Relaxed structures: LaOI on Sb2Te3

In the stack, the two sheets are strained by up to about 3% to share a cell.

The stack (I22La22O22Sb24Te36), relaxed in r2SCAN+rVV10:
126
Lattice="12.9383 0 0 -4.0922 14.5838 0 0 0 31.3296" pbc="T T F"
Te 0.013 0.024 7
Te 4.327 0.025 6.998
Te 8.641 0.026 6.998
Te 2.225 3.669 7
Te 6.54 3.67 6.999
Te 10.852 3.67 6.998
Te 0.124 7.317 6.999
Te 4.435 7.316 7
Te 8.748 7.316 6.999
Te -1.978 10.963 6.999
Te 2.334 10.964 6.998
Te 6.646 10.962 7
Sb 2.18 1.225 8.701
Sb 6.488 1.223 8.699
Sb 10.803 1.222 8.698
Sb 0.076 4.869 8.7
Sb 4.39 4.871 8.702
Sb 8.7 4.869 8.701
Sb -2.022 8.514 8.702
Sb 2.291 8.513 8.702
Sb 6.605 8.516 8.702
Sb 0.189 12.159 8.701
Sb 4.501 12.158 8.7
Sb 8.817 12.162 8.702
Te 0.041 2.43 10.69
Te 4.352 2.425 10.688
Te 8.663 2.431 10.69
Te 2.252 6.08 10.688
Te 6.565 6.074 10.689
Te 10.876 6.081 10.689
Te 0.144 9.726 10.691
Te 4.459 9.726 10.692
Te 8.769 9.72 10.694
Te -1.959 13.363 10.692
Te 2.354 13.367 10.692
Te 6.67 13.368 10.693
Sb 2.208 3.635 12.675
Sb 6.52 3.64 12.677
Sb 10.826 3.636 12.661
Sb 0.104 7.286 12.674
Sb 4.418 7.284 12.686
Sb 8.732 7.287 12.686
Sb -1.991 10.934 12.691
Sb 2.319 10.932 12.682
Sb 6.632 10.931 12.69
Sb 0.22 14.578 12.681
Sb 4.526 14.574 12.669
Sb 8.844 14.574 12.679
Te 2.157 1.205 14.388
Te 6.46 1.181 14.38
Te 10.776 1.199 14.359
Te 0.072 4.836 14.356
Te 4.381 4.847 14.386
Te 8.687 4.821 14.378
Te -2.035 8.471 14.396
Te 2.286 8.479 14.383
Te 6.592 8.486 14.4
Te 0.161 12.123 14.397
Te 4.477 12.133 14.385
Te 8.794 12.136 14.402
I 4.725 7.459 18.14
I 9.868 10.118 18.149
I 2.078 12.77 18.142
I 11.31 0.824 18.189
I 7.411 2.172 18.16
I 3.489 3.473 18.151
I -0.417 4.808 18.194
I 8.632 6.154 18.164
I 0.818 8.79 18.156
I 5.979 11.434 18.152
I -1.829 14.079 18.151
La 4.829 0.831 20.052
La 0.93 2.157 20.056
La 9.964 3.485 20.058
La 6.064 4.812 20.053
La 2.166 6.136 20.054
La -1.738 7.464 20.054
La 7.301 8.788 20.051
La 3.401 10.114 20.051
La -0.501 11.439 20.051
La 8.54 12.763 20.053
La 4.638 14.09 20.054
O 0.314 0.169 21.243
O 6.78 0.17 21.246
O 2.881 1.494 21.246
O 9.347 1.496 21.241
O 5.447 2.821 21.237
O 1.548 4.147 21.239
O 8.013 4.148 21.247
O 4.114 5.473 21.246
O 10.581 5.475 21.244
O 0.215 6.8 21.246
O 6.681 6.799 21.238
O 2.783 8.126 21.237
O 9.25 8.127 21.247
O 5.35 9.45 21.244
O -1.118 9.451 21.24
O 1.451 10.777 21.243
O 7.92 10.775 21.24
O -2.449 12.102 21.247
O 4.019 12.102 21.238
O 0.121 13.428 21.238
O 6.588 13.426 21.247
O 11.917 2.82 21.25
La 11.299 0.832 22.433
La 7.397 2.159 22.433
La 3.497 3.484 22.433
La -0.404 4.811 22.432
La 8.633 6.137 22.433
La 4.733 7.463 22.433
La 0.832 8.787 22.431
La 9.87 10.113 22.434
La 5.971 11.439 22.432
La 2.069 12.765 22.434
La -1.831 14.09 22.434
I 4.829 0.833 24.33
I 0.928 2.159 24.33
I 9.965 3.485 24.33
I 6.065 4.81 24.329
I 2.165 6.136 24.329
I -1.736 7.462 24.329
I 7.301 8.788 24.33
I 3.401 10.114 24.329
I -0.499 11.439 24.33
I 8.538 12.764 24.33
I 4.637 14.091 24.33
